Relaxed surfaces of ScTaGe (Pnma)

Miller indices refer to the conventional cell with roughly a = 7.0 Å, b = 3.9 Å, c = 8.3 Å. A slab's termination, or an adsorbate's site, needn't be the most stable one. Unless it was free, the lattice is the bulk crystal's, which may come from another functional.

A (210) slab (20 Ge, 20 Sc and 20 Ta atoms, net moment 5.3 μB), relaxed in r2SCAN:
60
Lattice="8.5069 0 0 0 10.2858 0 0 0 26.3973" pbc="T T F"
Ge 5.399 0.522 7.418
Ge 7.361 5.665 7.418
Sc 7.006 2.872 7.816
Sc 5.754 8.015 7.816
Ta 4.754 5.058 8.098
Ta 8.007 10.201 8.098
Ta 3.876 2.545 8.177
Ta 0.377 7.688 8.177
Ge 1.241 1.915 8.53
Sc 1.419 4.704 8.516
Ge 3.012 7.058 8.53
Sc 2.835 9.847 8.516
Ge 5.467 3.268 10.09
Ge 7.293 8.411 10.09
Sc 5.674 0.486 10.249
Sc 7.086 5.629 10.249
Ta 0.477 0.078 10.601
Ta 8.052 2.657 10.619
Ta 3.776 5.221 10.601
Ta 4.709 7.8 10.619
Sc 2.839 2.274 11.038
Sc 1.414 7.417 11.038
Ge 1.196 4.631 11.252
Ge 3.057 9.774 11.252
Ge 7.317 0.819 12.564
Ge 5.444 5.962 12.564
Sc 5.681 3.167 12.85
Sc 7.079 8.31 12.85
Ta 4.726 0.218 13.205
Ta 0.472 2.788 13.192
Ta 8.035 5.361 13.205
Ta 3.781 7.931 13.192
Sc 2.826 4.982 13.548
Sc 1.428 10.125 13.548
Ge 3.063 2.187 13.833
Ge 1.19 7.33 13.833
Ge 7.311 3.518 15.145
Ge 5.449 8.661 15.145
Sc 7.093 0.732 15.36
Sc 5.668 5.875 15.36
Ta 3.798 0.349 15.778
Ta 4.731 2.928 15.796
Ta 0.455 5.492 15.778
Ta 8.03 8.071 15.796
Sc 1.421 2.52 16.149
Sc 2.832 7.663 16.149
Ge 3.04 4.881 16.307
Ge 1.214 10.024 16.307
Ge 5.495 1.091 17.867
Sc 7.088 3.445 17.881
Ge 7.266 6.234 17.867
Sc 5.672 8.588 17.881
Ta 8.13 0.461 18.221
Ta 4.631 5.604 18.221
Ta 3.753 3.091 18.3
Ta 0.5 8.234 18.3
Sc 2.752 0.134 18.582
Sc 1.501 5.277 18.582
Ge 1.146 2.484 18.979
Ge 3.108 7.627 18.979

A (001) slab (8 Ge, 8 Sc and 8 Ta atoms, net moment 3.6 μB), relaxed in r2SCAN:
24
Lattice="3.7376 0 0 0 7.0652 0 0 0 30.5506" pbc="T T F"
Sc 2.803 6.786 7.662
Ge 0.934 1.675 7.826
Ta 0.934 4.402 8.389
Ta 2.803 2.649 9.338
Ge 2.803 5.309 10.092
Sc 0.934 0.3 10.396
Sc 0.934 3.888 11.71
Ge 2.803 1.821 11.95
Ta 2.803 6.186 12.684
Ta 0.934 0.898 13.619
Ge 0.934 5.274 14.345
Sc 2.803 3.203 14.581
Sc 2.803 6.736 15.969
Ge 0.934 1.742 16.205
Ta 0.934 4.431 16.932
Ta 2.803 2.653 17.867
Ge 2.803 5.354 18.601
Sc 0.934 0.355 18.84
Sc 0.934 3.832 20.154
Ge 2.803 1.777 20.459
Ta 2.803 6.182 21.213
Ta 0.934 0.87 22.162
Ge 0.934 5.207 22.724
Sc 2.803 3.253 22.888
